Relaxed structures from a DFT study of NH2NH adsorbed on Ru(0001) precovered with 11.8 O per nm²

They can include metastable forms and reference structures, such as a clean host or a free molecule. Learned potentials proposed many of the starting structures, and made any amorphous part.

A slab (H3N2O12Ru64), relaxed in rev-vdW-DF2 with the first 32 atoms held:
81
Lattice="10.8425 0 0 -5.4212 9.3898 0 0 0 22.5" pbc="T T F"
Ru 0 1.565 6
Ru 2.711 1.565 6
Ru 5.421 1.565 6
Ru 8.132 1.565 6
Ru -1.355 3.912 6
Ru 1.355 3.912 6
Ru 4.066 3.912 6
Ru 6.777 3.912 6
Ru -2.711 6.26 6
Ru 0 6.26 6
Ru 2.711 6.26 6
Ru 5.421 6.26 6
Ru -4.066 8.607 6
Ru -1.355 8.607 6
Ru 1.355 8.607 6
Ru 4.066 8.607 6
Ru 1.355 0.783 8.138
Ru 4.066 0.783 8.138
Ru 6.777 0.783 8.138
Ru 9.487 0.783 8.138
Ru 0 3.13 8.138
Ru 2.711 3.13 8.138
Ru 5.421 3.13 8.138
Ru 8.132 3.13 8.138
Ru -1.355 5.477 8.138
Ru 1.355 5.477 8.138
Ru 4.066 5.477 8.138
Ru 6.777 5.477 8.138
Ru -2.711 7.825 8.138
Ru 0 7.825 8.138
Ru 2.711 7.825 8.138
Ru 5.421 7.825 8.138
Ru -2.742 6.257 10.245
Ru 1.36 8.616 10.24
Ru 4.067 8.61 10.25
Ru -0.005 1.563 10.268
Ru 2.719 1.58 10.279
Ru 5.412 1.581 10.264
Ru 8.133 1.572 10.264
Ru -1.36 3.916 10.27
Ru 1.376 3.927 10.258
Ru 4.068 3.91 10.274
Ru 6.764 3.926 10.259
Ru 5.434 6.245 10.258
Ru 0.023 6.259 10.265
Ru 2.7 6.251 10.263
Ru -4.077 8.614 10.302
Ru -1.353 8.617 10.268
Ru 6.818 0.757 12.397
Ru -0.078 3.112 12.412
Ru 8.234 3.07 12.407
Ru -1.347 5.486 12.404
Ru -2.716 7.836 12.411
Ru 2.694 7.867 12.363
Ru 5.389 7.918 12.424
Ru 1.331 0.746 12.488
Ru 4.082 0.769 12.459
Ru 9.514 0.812 12.501
Ru 2.706 3.148 12.475
Ru 5.458 3.121 12.477
Ru 1.328 5.455 12.482
Ru 4.076 5.5 12.457
Ru 6.815 5.493 12.458
Ru 0.02 7.828 12.513
O 2.702 1.556 13.643
O 6.901 3.872 13.634
O 2.737 6.337 13.644
O 5.453 6.346 13.634
O 5.511 1.543 13.659
O 1.265 3.842 13.672
O 4.09 3.929 13.688
O -0.03 6.205 13.696
O -2.686 6.28 13.655
O -1.417 8.612 13.687
O 1.481 8.667 13.707
O -1.34 2.349 13.812
N 4.833 9.047 14.059
N 0.565 0.373 14.498
H 4.255 8.668 14.822
H 0.312 1.246 14.989
H -4.213 9.184 15.056

A slab (H3N2O12Ru64), relaxed in rev-vdW-DF2 with the first 32 atoms held:
81
Lattice="10.8425 0 0 -5.4212 9.3898 0 0 0 22.5" pbc="T T F"
Ru 0 1.565 6
Ru 2.711 1.565 6
Ru 5.421 1.565 6
Ru 8.132 1.565 6
Ru -1.355 3.912 6
Ru 1.355 3.912 6
Ru 4.066 3.912 6
Ru 6.777 3.912 6
Ru -2.711 6.26 6
Ru 0 6.26 6
Ru 2.711 6.26 6
Ru 5.421 6.26 6
Ru -4.066 8.607 6
Ru -1.355 8.607 6
Ru 1.355 8.607 6
Ru 4.066 8.607 6
Ru 1.355 0.783 8.138
Ru 4.066 0.783 8.138
Ru 6.777 0.783 8.138
Ru 9.487 0.783 8.138
Ru 0 3.13 8.138
Ru 2.711 3.13 8.138
Ru 5.421 3.13 8.138
Ru 8.132 3.13 8.138
Ru -1.355 5.477 8.138
Ru 1.355 5.477 8.138
Ru 4.066 5.477 8.138
Ru 6.777 5.477 8.138
Ru -2.711 7.825 8.138
Ru 0 7.825 8.138
Ru 2.711 7.825 8.138
Ru 5.421 7.825 8.138
Ru -0.007 6.259 10.244
Ru 5.423 6.255 10.247
Ru -0.02 1.572 10.26
Ru 2.707 1.56 10.29
Ru 5.432 1.575 10.261
Ru 8.128 1.559 10.278
Ru -1.356 3.907 10.258
Ru 1.331 3.911 10.268
Ru 4.084 3.909 10.267
Ru 6.766 3.909 10.261
Ru -2.717 6.241 10.274
Ru 2.708 6.261 10.288
Ru -4.082 8.617 10.259
Ru -1.348 8.617 10.257
Ru 1.352 8.619 10.263
Ru 4.059 8.622 10.265
Ru -2.714 7.816 12.305
Ru 1.441 0.734 12.447
Ru 3.974 0.73 12.446
Ru 2.709 3.131 12.398
Ru -1.387 5.51 12.406
Ru 6.807 5.511 12.41
Ru -0.042 7.809 12.388
Ru 5.459 7.812 12.389
Ru 6.74 0.762 12.472
Ru 9.514 0.763 12.473
Ru 0.019 3.118 12.476
Ru 5.398 3.116 12.479
Ru 8.128 3.154 12.467
Ru 1.339 5.482 12.51
Ru 4.083 5.481 12.509
Ru 2.708 7.823 12.492
O 0.083 1.507 13.662
O 5.33 1.504 13.664
O 8.128 1.561 13.666
O 1.387 3.853 13.687
O 4.031 3.852 13.689
O -1.37 3.973 13.665
O 6.786 3.973 13.669
O -0.14 6.332 13.697
O 2.711 6.268 13.707
O 5.561 6.336 13.699
O 1.262 8.588 13.671
O 4.156 8.589 13.671
N 2.709 0.359 14.065
N -2.712 8.347 14.404
H 2.714 0.98 14.887
H -3.562 8.077 14.92
H -1.862 8.077 14.92

A slab (H3N2O12Ru64), relaxed in rev-vdW-DF2 with the first 32 atoms held:
81
Lattice="10.8425 0 0 -5.4212 9.3898 0 0 0 22.5" pbc="T T F"
Ru 0 1.565 6
Ru 2.711 1.565 6
Ru 5.421 1.565 6
Ru 8.132 1.565 6
Ru -1.355 3.912 6
Ru 1.355 3.912 6
Ru 4.066 3.912 6
Ru 6.777 3.912 6
Ru -2.711 6.26 6
Ru 0 6.26 6
Ru 2.711 6.26 6
Ru 5.421 6.26 6
Ru -4.066 8.607 6
Ru -1.355 8.607 6
Ru 1.355 8.607 6
Ru 4.066 8.607 6
Ru 1.355 0.783 8.138
Ru 4.066 0.783 8.138
Ru 6.777 0.783 8.138
Ru 9.487 0.783 8.138
Ru 0 3.13 8.138
Ru 2.711 3.13 8.138
Ru 5.421 3.13 8.138
Ru 8.132 3.13 8.138
Ru -1.355 5.477 8.138
Ru 1.355 5.477 8.138
Ru 4.066 5.477 8.138
Ru 6.777 5.477 8.138
Ru -2.711 7.825 8.138
Ru 0 7.825 8.138
Ru 2.711 7.825 8.138
Ru 5.421 7.825 8.138
Ru 6.794 3.916 10.237
Ru 5.43 6.265 10.241
Ru -4.074 8.601 10.246
Ru -0.006 1.579 10.261
Ru 2.709 1.563 10.293
Ru 5.411 1.568 10.284
Ru 8.129 1.58 10.262
Ru -1.363 3.896 10.262
Ru 1.329 3.92 10.266
Ru 4.065 3.904 10.274
Ru -2.723 6.258 10.3
Ru 0.003 6.266 10.257
Ru 2.688 6.262 10.254
Ru -1.354 8.594 10.253
Ru 1.342 8.596 10.263
Ru 4.063 8.607 10.29
Ru 1.355 0.788 12.412
Ru 6.767 0.786 12.399
Ru 2.8 3.104 12.438
Ru 5.333 3.115 12.436
Ru -1.388 5.49 12.414
Ru 4.059 5.492 12.377
Ru 6.778 5.48 12.403
Ru -2.737 7.796 12.39
Ru -0.01 7.809 12.448
Ru 4.059 0.831 12.463
Ru 9.485 0.796 12.493
Ru 0.013 3.11 12.476
Ru 8.097 3.136 12.461
Ru 1.374 5.472 12.47
Ru 2.696 7.821 12.492
Ru 5.454 7.806 12.469
O 1.426 3.862 13.647
O 6.715 3.92 13.641
O -1.405 8.574 13.612
O 0.065 1.558 13.705
O 8.049 1.577 13.683
O -1.395 3.959 13.665
O -0.062 6.247 13.673
O 2.75 6.202 13.695
O 5.441 6.197 13.667
O -4 8.614 13.676
O 4.08 8.598 13.67
O 1.292 8.665 13.681
N 4.073 2.958 14.07
N 4.08 1.6 14.495
H 4.076 3.647 14.835
H 3.234 1.337 15.021
H 4.936 1.34 15.008

A slab (H3N2O12Ru64), relaxed in rev-vdW-DF2 with the first 32 atoms held:
81
Lattice="10.8425 0 0 -5.4212 9.3898 0 0 0 22.5" pbc="T T F"
Ru 0 1.565 6
Ru 2.711 1.565 6
Ru 5.421 1.565 6
Ru 8.132 1.565 6
Ru -1.355 3.912 6
Ru 1.355 3.912 6
Ru 4.066 3.912 6
Ru 6.777 3.912 6
Ru -2.711 6.26 6
Ru 0 6.26 6
Ru 2.711 6.26 6
Ru 5.421 6.26 6
Ru -4.066 8.607 6
Ru -1.355 8.607 6
Ru 1.355 8.607 6
Ru 4.066 8.607 6
Ru 1.355 0.783 8.138
Ru 4.066 0.783 8.138
Ru 6.777 0.783 8.138
Ru 9.487 0.783 8.138
Ru 0 3.13 8.138
Ru 2.711 3.13 8.138
Ru 5.421 3.13 8.138
Ru 8.132 3.13 8.138
Ru -1.355 5.477 8.138
Ru 1.355 5.477 8.138
Ru 4.066 5.477 8.138
Ru 6.777 5.477 8.138
Ru -2.711 7.825 8.138
Ru 0 7.825 8.138
Ru 2.711 7.825 8.138
Ru 5.421 7.825 8.138
Ru 0.004 1.582 10.246
Ru 8.119 1.578 10.244
Ru 2.692 6.25 10.239
Ru 5.431 6.252 10.238
Ru -4.058 8.605 10.244
Ru 1.34 8.607 10.244
Ru 2.707 1.563 10.296
Ru 5.414 1.564 10.293
Ru -1.356 3.902 10.283
Ru 1.329 3.921 10.261
Ru 4.063 3.907 10.274
Ru 6.792 3.924 10.262
Ru -2.723 6.26 10.275
Ru 0.003 6.257 10.276
Ru -1.363 8.595 10.276
Ru 4.06 8.609 10.312
Ru 9.485 0.746 12.408
Ru 1.333 0.766 12.393
Ru 6.795 0.768 12.39
Ru 2.791 3.111 12.444
Ru 5.331 3.11 12.439
Ru 4.064 5.52 12.362
Ru 2.737 7.845 12.406
Ru 5.392 7.842 12.403
Ru 4.065 0.842 12.481
Ru 0.022 3.104 12.479
Ru 8.105 3.102 12.477
Ru -1.359 5.473 12.494
Ru 1.376 5.465 12.474
Ru 6.75 5.467 12.474
Ru -2.739 7.818 12.462
Ru 0.023 7.82 12.462
O -1.359 8.633 13.632
O 0.017 1.502 13.671
O 8.11 1.502 13.67
O 6.69 3.85 13.665
O -1.359 3.884 13.679
O 1.435 3.852 13.672
O -2.732 6.253 13.693
O 0.017 6.255 13.689
O 2.769 6.271 13.66
O 5.359 6.27 13.662
O -4.102 8.645 13.671
O 1.387 8.648 13.668
N 4.065 2.982 14.069
N 4.069 1.63 14.507
H 4.069 3.679 14.828
H 3.22 1.37 15.029
H 4.921 1.374 15.026
